Relaxed structures from a DFT study of Ti(NH2)CpCl2 adsorbed on N/Ti-terminated TiN(100)

They can include metastable forms and reference structures, such as a clean host or a free molecule. Learned potentials proposed many of the starting structures, and made any amorphous part.

A slab (C5Cl2H7N49Ti49), relaxed in rev-vdW-DF2 with the first 48 atoms held:
112
Lattice="10.7848 0 0 -4.148 9.9552 0 0 0 25" pbc="T T F"
N 0.01 0 6
Ti 2.084 0.415 6
N 4.158 0.83 6
Ti 6.232 1.244 6
N 8.306 1.659 6
Ti -0.405 2.074 6
N 1.669 2.489 6
Ti 3.743 2.904 6
N 5.817 3.318 6
Ti 7.891 3.733 6
N -0.82 4.148 6
Ti 1.254 4.563 6
N 3.328 4.978 6
Ti 5.402 5.392 6
N 7.476 5.807 6
Ti -1.234 6.222 6
N 0.84 6.637 6
Ti 2.914 7.052 6
N 4.988 7.466 6
Ti 7.062 7.881 6
N -1.649 8.296 6
Ti 0.425 8.711 6
N 2.499 9.126 6
Ti 4.573 9.54 6
Ti 0.01 0 8.115
N 2.084 0.415 8.115
Ti 4.158 0.83 8.115
N 6.232 1.244 8.115
Ti 8.306 1.659 8.115
N -0.405 2.074 8.115
Ti 1.669 2.489 8.115
N 3.743 2.904 8.115
Ti 5.817 3.318 8.115
N 7.891 3.733 8.115
Ti -0.82 4.148 8.115
N 1.254 4.563 8.115
Ti 3.328 4.978 8.115
N 5.402 5.392 8.115
Ti 7.476 5.807 8.115
N -1.234 6.222 8.115
Ti 0.84 6.637 8.115
N 2.914 7.052 8.115
Ti 4.988 7.466 8.115
N 7.062 7.881 8.115
Ti -1.649 8.296 8.115
N 0.425 8.711 8.115
Ti 2.499 9.126 8.115
N 4.573 9.54 8.115
N 0.009 0.002 10.235
Ti 2.083 0.426 10.215
N 4.159 0.829 10.236
Ti 6.228 1.25 10.207
N 8.309 1.658 10.239
Ti -0.394 2.103 10.233
Ti 3.716 2.926 10.229
N 5.818 3.319 10.239
Ti 7.919 3.736 10.219
Ti 5.379 5.381 10.211
N 7.479 5.805 10.235
Ti -1.195 6.195 10.221
Ti 2.893 7.021 10.218
N 4.984 7.464 10.236
Ti 7.069 7.877 10.21
N -1.647 8.289 10.237
Ti 0.427 8.686 10.216
N 2.5 9.121 10.238
Ti 4.574 9.539 10.212
N 1.667 2.5 10.273
N -0.81 4.15 10.252
N 3.318 4.974 10.265
N 0.843 6.627 10.273
Ti 1.254 4.566 10.405
Ti 4.183 0.823 12.216
Ti 8.3 1.645 12.224
Ti 5.825 3.309 12.222
Ti 7.463 5.816 12.212
Ti 4.991 7.476 12.224
Ti -1.657 8.294 12.218
Ti 2.51 9.131 12.223
Ti 6.627 9.932 12.218
N 2.09 0.387 12.348
Ti 1.68 2.424 12.327
N 5.436 5.397 12.319
N -1.252 6.243 12.321
N 2.922 7.08 12.313
N 0.424 8.734 12.337
N 6.236 1.24 12.377
N -0.423 2.043 12.382
N 3.768 2.882 12.373
N 7.865 3.725 12.352
Ti -0.862 4.139 12.398
Ti 3.39 4.996 12.375
Ti 0.84 6.68 12.395
N 7.062 7.877 12.377
N 4.571 9.536 12.38
N 1.264 4.55 12.515
H 1.867 1.241 14.367
N -0.905 4.449 14.492
Ti 1.21 4.373 14.601
H -1.246 5.395 14.685
Cl 3.588 5.377 14.786
Cl 0.773 6.821 14.902
C 1.668 2.052 15.071
H -1.459 3.803 15.052
H -0.538 1.922 15.345
H 3.713 2.806 15.541
C 0.411 2.345 15.664
C 2.651 2.803 15.764
C 0.62 3.281 16.707
C 2.002 3.568 16.766
H -0.152 3.739 17.322
H 2.481 4.284 17.428

A slab (C5Cl2H7N49Ti49, net moment 1 μB), relaxed in rev-vdW-DF2 with the first 48 atoms held:
112
Lattice="10.7848 0 0 -4.148 9.9552 0 0 0 25" pbc="T T F"
N 0.01 0 6
Ti 2.084 0.415 6
N 4.158 0.83 6
Ti 6.232 1.244 6
N 8.306 1.659 6
Ti -0.405 2.074 6
N 1.669 2.489 6
Ti 3.743 2.904 6
N 5.817 3.318 6
Ti 7.891 3.733 6
N -0.82 4.148 6
Ti 1.254 4.563 6
N 3.328 4.978 6
Ti 5.402 5.392 6
N 7.476 5.807 6
Ti -1.234 6.222 6
N 0.84 6.637 6
Ti 2.914 7.052 6
N 4.988 7.466 6
Ti 7.062 7.881 6
N -1.649 8.296 6
Ti 0.425 8.711 6
N 2.499 9.126 6
Ti 4.573 9.54 6
Ti 0.01 0 8.115
N 2.084 0.415 8.115
Ti 4.158 0.83 8.115
N 6.232 1.244 8.115
Ti 8.306 1.659 8.115
N -0.405 2.074 8.115
Ti 1.669 2.489 8.115
N 3.743 2.904 8.115
Ti 5.817 3.318 8.115
N 7.891 3.733 8.115
Ti -0.82 4.148 8.115
N 1.254 4.563 8.115
Ti 3.328 4.978 8.115
N 5.402 5.392 8.115
Ti 7.476 5.807 8.115
N -1.234 6.222 8.115
Ti 0.84 6.637 8.115
N 2.914 7.052 8.115
Ti 4.988 7.466 8.115
N 7.062 7.881 8.115
Ti -1.649 8.296 8.115
N 0.425 8.711 8.115
Ti 2.499 9.126 8.115
N 4.573 9.54 8.115
N 0.01 0.001 10.241
Ti 2.11 0.426 10.222
Ti 6.207 1.236 10.246
N 8.3 1.658 10.243
Ti -0.402 2.079 10.217
N 1.675 2.489 10.241
Ti 3.761 2.88 10.237
Ti 7.878 3.733 10.223
N -0.821 4.147 10.239
Ti 1.258 4.557 10.217
N 3.33 4.976 10.247
Ti 5.404 5.384 10.225
N 7.475 5.807 10.241
Ti -1.234 6.216 10.22
N 0.841 6.642 10.246
Ti 2.914 7.072 10.228
N 4.985 7.465 10.242
Ti 7.052 7.876 10.218
N -1.646 8.297 10.239
Ti 0.443 8.739 10.236
Ti 4.548 9.534 10.22
N 4.159 0.828 10.256
N 5.817 3.315 10.253
N 2.497 9.13 10.256
Ti 0.005 -0.001 12.225
Ti 8.312 1.661 12.232
Ti 1.663 2.493 12.229
Ti -0.819 4.149 12.231
Ti 3.331 4.977 12.236
Ti 7.476 5.807 12.234
Ti 0.842 6.633 12.236
Ti 4.988 7.467 12.236
Ti -1.656 8.289 12.222
Ti 5.823 3.321 12.319
Ti 2.504 9.128 12.332
N 4.59 9.544 12.349
N 2.062 0.409 12.355
Ti 4.158 0.835 12.374
N 6.244 1.251 12.359
N -0.404 2.074 12.383
N 3.731 2.91 12.38
N 7.909 3.738 12.352
N 1.254 4.564 12.384
N 5.402 5.403 12.366
N -1.235 6.222 12.385
N 2.916 7.041 12.372
N 7.062 7.883 12.383
N 0.415 8.691 12.364
N 3.964 0.629 14.605
H -0.331 9.568 14.651
H 3.055 1.053 14.823
Cl 6.027 3.351 14.934
Cl 2.677 9.31 14.941
Ti 5.532 1.204 15.776
H 3.132 0.09 17.37
H 3.57 2.752 17.483
C 4.085 0.572 17.57
C 4.315 1.972 17.62
H 1.332 8.792 17.724
C 1.17 9.866 17.765
C 6.328 0.896 17.948
C 5.706 2.172 17.866
H 6.205 3.133 17.946
H 7.386 0.702 18.101

A slab (C5Cl2H7N49Ti49), relaxed in rev-vdW-DF2 with the first 48 atoms held:
112
Lattice="10.7848 0 0 -4.148 9.9552 0 0 0 25" pbc="T T F"
N 0.01 0 6
Ti 2.084 0.415 6
N 4.158 0.83 6
Ti 6.232 1.244 6
N 8.306 1.659 6
Ti -0.405 2.074 6
N 1.669 2.489 6
Ti 3.743 2.904 6
N 5.817 3.318 6
Ti 7.891 3.733 6
N -0.82 4.148 6
Ti 1.254 4.563 6
N 3.328 4.978 6
Ti 5.402 5.392 6
N 7.476 5.807 6
Ti -1.234 6.222 6
N 0.84 6.637 6
Ti 2.914 7.052 6
N 4.988 7.466 6
Ti 7.062 7.881 6
N -1.649 8.296 6
Ti 0.425 8.711 6
N 2.499 9.126 6
Ti 4.573 9.54 6
Ti 0.01 0 8.115
N 2.084 0.415 8.115
Ti 4.158 0.83 8.115
N 6.232 1.244 8.115
Ti 8.306 1.659 8.115
N -0.405 2.074 8.115
Ti 1.669 2.489 8.115
N 3.743 2.904 8.115
Ti 5.817 3.318 8.115
N 7.891 3.733 8.115
Ti -0.82 4.148 8.115
N 1.254 4.563 8.115
Ti 3.328 4.978 8.115
N 5.402 5.392 8.115
Ti 7.476 5.807 8.115
N -1.234 6.222 8.115
Ti 0.84 6.637 8.115
N 2.914 7.052 8.115
Ti 4.988 7.466 8.115
N 7.062 7.881 8.115
Ti -1.649 8.296 8.115
N 0.425 8.711 8.115
Ti 2.499 9.126 8.115
N 4.573 9.54 8.115
N 0.009 0 10.235
Ti 2.09 0.409 10.211
N 4.16 0.826 10.237
Ti 6.238 1.226 10.212
N 8.308 1.658 10.238
Ti -0.404 2.073 10.212
N 1.67 2.494 10.237
Ti 3.744 2.927 10.211
N 5.816 3.32 10.238
Ti 7.883 3.734 10.206
N -0.815 4.149 10.237
Ti 1.274 4.601 10.218
Ti 5.369 5.407 10.231
N 7.479 5.808 10.237
Ti -1.2 6.233 10.222
Ti 7.048 7.878 10.217
N -1.643 8.295 10.237
Ti 0.46 8.676 10.218
Ti 4.556 9.522 10.233
N 3.327 4.989 10.267
N 0.85 6.638 10.263
N 4.976 7.465 10.269
N 2.502 9.116 10.267
Ti 2.907 7.049 10.415
Ti 0.021 0.028 12.22
Ti 4.144 0.834 12.218
Ti 8.318 1.67 12.226
Ti 1.662 2.477 12.223
Ti 5.828 3.314 12.22
Ti -0.821 4.138 12.219
Ti 7.493 5.785 12.216
Ti -1.651 8.303 12.217
N 6.23 1.278 12.319
N 3.753 2.87 12.317
N 1.227 4.548 12.312
Ti 5.056 7.483 12.317
N 7.088 7.887 12.348
N 0.397 8.711 12.312
N 2.087 0.416 12.378
N -0.401 2.079 12.381
N 7.896 3.732 12.376
Ti 3.33 4.911 12.375
N 5.429 5.378 12.377
N -1.254 6.215 12.364
Ti 0.817 6.629 12.43
Ti 2.477 9.189 12.373
N 4.592 9.567 12.379
N 2.937 7.056 12.531
H 6.195 7.666 14.326
N 0.918 6.653 14.608
Ti 2.982 7.063 14.599
Cl 2.94 4.527 14.792
Cl 1.976 9.393 14.79
H 0.654 5.756 15.023
H 0.332 7.387 15.015
C 5.377 7.522 15.037
H 5.45 5.327 15.427
H 4.643 9.602 15.374
C 5.058 6.305 15.688
C 4.635 8.556 15.66
C 4.122 6.589 16.718
C 3.862 7.976 16.701
H 3.164 8.508 17.342
H 3.66 5.856 17.374

A slab (C5Cl2H7N49Ti49, net moment 1 μB), relaxed in rev-vdW-DF2 with the first 48 atoms held:
112
Lattice="10.7848 0 0 -4.148 9.9552 0 0 0 25" pbc="T T F"
N 0.01 0 6
Ti 2.084 0.415 6
N 4.158 0.83 6
Ti 6.232 1.244 6
N 8.306 1.659 6
Ti -0.405 2.074 6
N 1.669 2.489 6
Ti 3.743 2.904 6
N 5.817 3.318 6
Ti 7.891 3.733 6
N -0.82 4.148 6
Ti 1.254 4.563 6
N 3.328 4.978 6
Ti 5.402 5.392 6
N 7.476 5.807 6
Ti -1.234 6.222 6
N 0.84 6.637 6
Ti 2.914 7.052 6
N 4.988 7.466 6
Ti 7.062 7.881 6
N -1.649 8.296 6
Ti 0.425 8.711 6
N 2.499 9.126 6
Ti 4.573 9.54 6
Ti 0.01 0 8.115
N 2.084 0.415 8.115
Ti 4.158 0.83 8.115
N 6.232 1.244 8.115
Ti 8.306 1.659 8.115
N -0.405 2.074 8.115
Ti 1.669 2.489 8.115
N 3.743 2.904 8.115
Ti 5.817 3.318 8.115
N 7.891 3.733 8.115
Ti -0.82 4.148 8.115
N 1.254 4.563 8.115
Ti 3.328 4.978 8.115
N 5.402 5.392 8.115
Ti 7.476 5.807 8.115
N -1.234 6.222 8.115
Ti 0.84 6.637 8.115
N 2.914 7.052 8.115
Ti 4.988 7.466 8.115
N 7.062 7.881 8.115
Ti -1.649 8.296 8.115
N 0.425 8.711 8.115
Ti 2.499 9.126 8.115
N 4.573 9.54 8.115
N 0.01 0 10.24
Ti 2.11 0.424 10.222
Ti 6.207 1.236 10.245
N 8.3 1.658 10.243
Ti -0.403 2.078 10.216
N 1.675 2.489 10.238
Ti 3.763 2.881 10.235
Ti 7.877 3.732 10.223
N -0.822 4.147 10.239
Ti 1.258 4.559 10.218
N 3.33 4.975 10.247
Ti 5.405 5.382 10.227
N 7.476 5.807 10.242
Ti -1.235 6.217 10.22
N 0.84 6.642 10.245
Ti 2.914 7.071 10.225
N 4.985 7.464 10.241
Ti 7.053 7.877 10.218
N -1.646 8.297 10.242
Ti 0.441 8.739 10.238
Ti 4.549 9.534 10.221
N 4.158 0.829 10.256
N 5.818 3.314 10.257
N 2.496 9.13 10.252
Ti 0.005 0 12.225
Ti 8.311 1.662 12.232
Ti 1.661 2.493 12.224
Ti -0.819 4.15 12.231
Ti 3.33 4.98 12.235
Ti 7.476 5.806 12.236
Ti 0.841 6.636 12.236
Ti 4.989 7.466 12.234
Ti -1.655 8.29 12.227
Ti 5.822 3.318 12.33
Ti 2.505 9.125 12.32
N 2.062 0.409 12.355
Ti 4.16 0.824 12.374
N 6.245 1.245 12.358
N -0.404 2.074 12.382
N 3.73 2.918 12.362
N 7.909 3.738 12.352
N 1.254 4.564 12.384
N 5.403 5.401 12.373
N -1.235 6.222 12.385
N 2.917 7.04 12.366
N 7.062 7.882 12.383
N 0.414 8.698 12.381
N 4.591 9.543 12.35
N 3.902 0.949 14.605
H 3.388 1.839 14.645
H 3.217 0.219 14.828
Cl 6.057 3.213 14.942
Cl 2.708 9.18 14.935
Ti 5.568 1.01 15.78
H 2.939 1.265 17.37
H 0.078 8.847 17.466
C 3.997 1.12 17.572
C 0.526 9.827 17.61
C 4.944 2.147 17.784
H 4.745 3.215 17.753
C 6.052 0.138 17.865
H 2.692 9.348 17.941
C 6.22 1.545 17.963
H 7.156 2.075 18.123

A slab (C5Cl2H7N49Ti49), relaxed in rev-vdW-DF2 with the first 48 atoms held:
112
Lattice="10.7848 0 0 -4.148 9.9552 0 0 0 25" pbc="T T F"
N 0.01 0 6
Ti 2.084 0.415 6
N 4.158 0.83 6
Ti 6.232 1.244 6
N 8.306 1.659 6
Ti -0.405 2.074 6
N 1.669 2.489 6
Ti 3.743 2.904 6
N 5.817 3.318 6
Ti 7.891 3.733 6
N -0.82 4.148 6
Ti 1.254 4.563 6
N 3.328 4.978 6
Ti 5.402 5.392 6
N 7.476 5.807 6
Ti -1.234 6.222 6
N 0.84 6.637 6
Ti 2.914 7.052 6
N 4.988 7.466 6
Ti 7.062 7.881 6
N -1.649 8.296 6
Ti 0.425 8.711 6
N 2.499 9.126 6
Ti 4.573 9.54 6
Ti 0.01 0 8.115
N 2.084 0.415 8.115
Ti 4.158 0.83 8.115
N 6.232 1.244 8.115
Ti 8.306 1.659 8.115
N -0.405 2.074 8.115
Ti 1.669 2.489 8.115
N 3.743 2.904 8.115
Ti 5.817 3.318 8.115
N 7.891 3.733 8.115
Ti -0.82 4.148 8.115
N 1.254 4.563 8.115
Ti 3.328 4.978 8.115
N 5.402 5.392 8.115
Ti 7.476 5.807 8.115
N -1.234 6.222 8.115
Ti 0.84 6.637 8.115
N 2.914 7.052 8.115
Ti 4.988 7.466 8.115
N 7.062 7.881 8.115
Ti -1.649 8.296 8.115
N 0.425 8.711 8.115
Ti 2.499 9.126 8.115
N 4.573 9.54 8.115
Ti 6.222 1.242 10.215
N 8.312 1.659 10.237
Ti -0.371 2.047 10.218
Ti 3.727 2.884 10.231
N 5.816 3.319 10.235
Ti 7.898 3.727 10.21
N -0.818 4.148 10.239
Ti 1.261 4.542 10.213
N 3.33 4.975 10.238
Ti 5.402 5.391 10.212
N 7.478 5.811 10.235
Ti -1.233 6.253 10.218
N 0.839 6.638 10.238
Ti 2.906 7.052 10.208
N 4.994 7.467 10.238
Ti 7.088 7.914 10.221
Ti 0.387 8.725 10.231
N 2.499 9.124 10.235
Ti 4.598 9.549 10.216
N 0.021 0.001 10.273
N 4.146 0.828 10.273
N 1.672 2.479 10.265
N -1.652 8.306 10.252
Ti 2.08 0.412 10.404
Ti 8.307 1.669 12.22
Ti 5.829 3.343 12.22
Ti -0.831 4.151 12.221
Ti 3.341 4.987 12.227
Ti 7.471 5.793 12.216
Ti 0.851 6.631 12.219
Ti 4.985 7.453 12.222
Ti 2.516 9.106 12.213
Ti 4.221 0.845 12.327
N 6.259 1.251 12.347
N -0.43 2.081 12.312
N 1.252 4.596 12.322
N -1.228 6.195 12.349
N 7.039 7.859 12.323
N 4.551 9.533 12.336
Ti 1.654 2.551 12.374
N 3.766 2.93 12.376
N 7.894 3.734 12.377
N 5.408 5.395 12.381
N 2.919 7.051 12.378
Ti -1.643 8.254 12.397
N 0.454 8.696 12.377
Ti 6.605 9.949 12.395
N 2.097 0.424 12.515
H 5.41 1.011 14.368
N -1.95 8.207 14.492
Ti 2.277 0.365 14.601
H -2.896 7.867 14.685
Cl 1.274 2.746 14.787
Cl 6.465 9.885 14.902
H -1.303 7.649 15.048
C 4.598 0.816 15.072
H 0.574 8.566 15.352
H 3.847 2.865 15.536
C 0.152 9.517 15.668
C 3.85 1.804 15.761
C -0.783 9.731 16.71
C 3.081 1.159 16.765
H -1.242 8.962 17.327
H 2.366 1.642 17.425
